Relaxed surfaces of Y4Pt3Zn (Pmm2)

Miller indices refer to the conventional cell with roughly a = 3.8 Å, b = 4.5 Å, c = 10.6 Å. A slab's termination, or an adsorbate's site, needn't be the most stable one. Unless it was free, the lattice is the bulk crystal's, which may come from another functional.

A (001) slab (3 Pt, 4 Y and 1 Zn atoms), relaxed in RPBE with the first 4 atoms held:
8
Lattice="3.8345 0 0 0 4.5219 0 0 0 23.6037" pbc="T T F"
Y 0 0 6.586
Zn 1.917 2.261 7.037
Pt 1.917 0 8.717
Y 0 2.261 9.492
Y 1.917 0 11.826
Pt 0 2.261 12.351
Pt 0 0 14.208
Y 1.917 2.261 14.639

A (001) slab with H added as an adsorbate (1 H, 6 Pt, 8 Y and 2 Zn atoms), relaxed in RPBE with the first 8 atoms held:
17
Lattice="3.8345 4.5219 0 -3.8345 4.5219 0 0 0 23.6037" pbc="T T F"
Y -1.917 2.261 6.469
Y 1.917 2.261 6.469
Pt 0 0 6.906
Pt 0 4.522 6.906
Pt 0 2.261 8.753
Pt 0 6.783 8.753
Y -1.917 4.522 9.292
Y 1.917 4.522 9.292
Y 0.002 2.262 11.629
Y 0.002 6.783 11.629
Pt -1.915 4.523 12.384
Pt 1.919 4.522 12.376
Zn -1.915 2.347 14.018
Zn -1.915 6.699 14.018
Y 0.134 4.522 14.617
Y 3.705 4.523 14.616
H 1.92 4.522 15.876

A (001) slab with H added as an adsorbate (1 H, 6 Pt, 8 Y and 2 Zn atoms), relaxed in RPBE with the first 8 atoms held:
17
Lattice="3.8345 4.5219 0 -3.8345 4.5219 0 0 0 23.6037" pbc="T T F"
Y -1.917 2.261 6.469
Y 1.917 2.261 6.469
Pt 0 0 6.906
Pt 0 4.522 6.906
Pt 0 2.261 8.753
Pt 0 6.783 8.753
Y -1.917 4.522 9.292
Y 1.917 4.522 9.292
Y -0.005 2.256 11.632
Y 0.005 6.778 11.632
Pt -1.917 4.484 12.419
Pt 1.917 4.505 12.35
Zn -1.917 2.261 14.096
Zn -1.917 6.723 14.06
Y 0.09 4.452 14.554
Y 3.745 4.452 14.554
H 1.917 3.506 15.522

A (001) slab with H added as an adsorbate (1 H, 6 Pt, 8 Y and 2 Zn atoms), relaxed in RPBE with the first 8 atoms held:
17
Lattice="3.8345 4.5219 0 -3.8345 4.5219 0 0 0 23.6037" pbc="T T F"
Y 0 0 6.586
Y 0 4.522 6.586
Zn -1.917 2.261 7.037
Zn 1.917 2.261 7.037
Pt -1.917 4.522 8.717
Pt 1.917 4.522 8.717
Y 0 2.261 9.492
Y 0 6.783 9.492
Y -1.908 4.553 11.827
Y 1.908 4.553 11.827
Pt 0 2.257 12.356
Pt 0 6.898 12.404
Pt 0 4.555 14.156
Pt 0 9.031 14.377
Y -1.903 2.289 14.665
Y 1.903 2.289 14.665
H 0 1.034 15.746

A (001) slab with H added as an adsorbate (1 H, 6 Pt, 8 Y and 2 Zn atoms), relaxed in RPBE with the first 8 atoms held:
17
Lattice="3.8345 4.5219 0 -3.8345 4.5219 0 0 0 23.6037" pbc="T T F"
Y 0 0 6.586
Y 0 4.522 6.586
Zn -1.917 2.261 7.037
Zn 1.917 2.261 7.037
Pt -1.917 4.522 8.717
Pt 1.917 4.522 8.717
Y 0 2.261 9.492
Y 0 6.783 9.492
Y -1.905 4.522 11.827
Y 1.905 4.522 11.827
Pt 0 2.181 12.391
Pt 0 6.863 12.391
Pt 0 4.522 14.151
Pt 0 0 14.477
Y -1.917 2.261 14.674
Y 1.917 2.261 14.674
H 0 0 16.12

A (001) slab with CO added as an adsorbate (1 C, 1 O, 6 Pt, 8 Y and 2 Zn atoms), relaxed in RPBE with the first 8 atoms held:
18
Lattice="3.8345 4.5219 0 -3.8345 4.5219 0 0 0 23.6037" pbc="T T F"
Y -1.917 2.261 6.469
Y 1.917 2.261 6.469
Pt 0 0 6.906
Pt 0 4.522 6.906
Pt 0 2.261 8.753
Pt 0 6.783 8.753
Y -1.917 4.522 9.292
Y 1.917 4.522 9.292
Y 0 6.783 11.59
Y 0 2.292 11.661
Pt -1.929 4.538 12.386
Pt 1.929 4.538 12.386
Zn -1.858 6.803 14.01
Zn 1.858 6.803 14.01
Y 0 4.518 14.613
Y 0 8.975 14.593
C 0 6.914 15.649
O 0 5.878 16.399

A (001) slab with CO added as an adsorbate (1 C, 1 O, 6 Pt, 8 Y and 2 Zn atoms), relaxed in RPBE with the first 8 atoms held:
18
Lattice="3.8345 4.5219 0 -3.8345 4.5219 0 0 0 23.6037" pbc="T T F"
Y 0 0 6.586
Y 0 4.522 6.586
Zn -1.917 2.261 7.037
Zn 1.917 2.261 7.037
Pt -1.917 4.522 8.717
Pt 1.917 4.522 8.717
Y 0 2.261 9.492
Y 0 6.783 9.492
Y -1.924 4.522 11.816
Y 1.924 4.522 11.814
Pt -0.001 2.356 12.397
Pt -0.001 6.688 12.397
Pt -3.834 4.522 14.125
Pt -0.006 4.522 14.533
Y 1.916 2.264 14.613
Y 1.916 6.779 14.613
C 0 4.522 16.423
O -0.01 4.522 17.602
